Relaxed structures: Fm-3m RbF(100) on Pm-3m ScF3(100)

2 cells of RbF(100) on 2 of ScF3(100), with [010] along [011]; the film is strained by +2.0% and +2.0% in the plane and −0.6% along its normal. The learned potential PET-MAD placed the film on the substrate, for up to three pairs of terminations. DFT then relaxed up to 6 Å on each side of the interface, with the rest of the substrate held and the rest of the film rigid, and the same atoms of each slab alone.

The interface (44 F, 14 Rb and 10 Sc atoms), relaxed in r2SCAN+rVV10:
68
Lattice="4.0316 4.0316 0 -4.0316 4.0316 0 0 0 51.2" pbc="T T F"
F 0.011 0.033 6.678
Sc 4.031 4.031 8.508
F 0.006 2.064 8.61
F -1.969 4.018 8.61
F 1.966 4.043 8.59
F -0.019 5.997 8.584
Sc -0.001 4.03 8.808
F 0.004 4.041 10.731
F 4.026 4.034 10.703
Sc 0 0 12.724
F 0 2.016 12.724
F -2.016 4.032 12.724
Sc 0 4.032 12.724
F 2.016 4.032 12.724
F 0 6.047 12.724
F 0 0 14.739
F 0 4.032 14.739
Sc 0 0 16.755
F 0 2.016 16.755
F -2.016 4.032 16.755
Sc 0 4.032 16.755
F 2.016 4.032 16.755
F 0 6.047 16.755
F 0 0 18.771
F 0 4.032 18.771
Sc 0 0 20.787
F 0 2.016 20.787
F -2.016 4.032 20.787
Sc 0 4.032 20.787
F 2.016 4.032 20.787
F 0 6.047 20.787
F 0.026 4.032 22.794
F 4.006 4.031 22.795
Sc 0.001 0.01 24.823
Sc 0.001 4.042 24.823
F -2.015 4.332 24.776
F -0.288 2.025 24.858
F 2.017 3.754 24.901
F 0.289 6.057 24.859
F -3.932 4.049 26.76
F -0.099 4.047 26.76
Rb -2.015 2.184 27.715
Rb -2.014 5.918 27.705
F 2.016 4.049 28.815
F -2.015 2.321 30.573
F -2.015 5.767 30.565
Rb 0.133 4.043 30.68
Rb 3.899 4.044 30.68
F 0.004 0.012 33.395
Rb -2.012 2.027 33.395
Rb 2.02 2.027 33.395
F 0.004 4.043 33.395
Rb 0.004 0.012 36.173
F -2.012 2.027 36.173
F 2.02 2.027 36.173
Rb 0.004 4.043 36.173
F 0.004 0.012 38.952
Rb -2.012 2.027 38.952
Rb 2.02 2.027 38.952
F 0.004 4.043 38.952
Rb 0.014 0.021 41.728
Rb 0.014 4.052 41.728
F -2.014 2.031 41.758
F 2.017 2.031 41.758
F 0.004 0.011 44.463
Rb -2.012 2.028 44.512
Rb 2.02 2.028 44.512
F 0.004 4.043 44.463

The strained slab of Fm-3m RbF(100) alone (14 F and 14 Rb atoms), relaxed in r2SCAN+rVV10:
28
Lattice="4.0316 4.0316 0 -4.0316 4.0316 0 0 0 30.24" pbc="T T F"
Rb -2.005 2.023 6.78
F -4.021 4.039 6.831
F 0.011 4.039 6.831
Rb -2.005 6.054 6.78
F -2.006 2.024 9.54
F -2.006 6.056 9.54
Rb -4.02 4.038 9.57
Rb 0.011 4.038 9.57
Rb -2.004 2.022 12.343
F -4.02 4.037 12.343
F 0.012 4.037 12.343
Rb -2.004 6.053 12.343
F -2.004 2.022 15.122
Rb -4.02 4.037 15.122
Rb 0.012 4.037 15.122
F -2.004 6.053 15.122
Rb -2.004 2.022 17.9
F -4.02 4.037 17.9
F 0.012 4.037 17.9
Rb -2.004 6.053 17.9
F -2.007 2.025 20.706
F 2.025 2.025 20.706
Rb -4.01 4.046 20.677
Rb 0.022 4.046 20.677
F -4.02 4.037 23.411
F 0.012 4.037 23.411
Rb -2.004 2.022 23.46
Rb -2.004 6.054 23.46
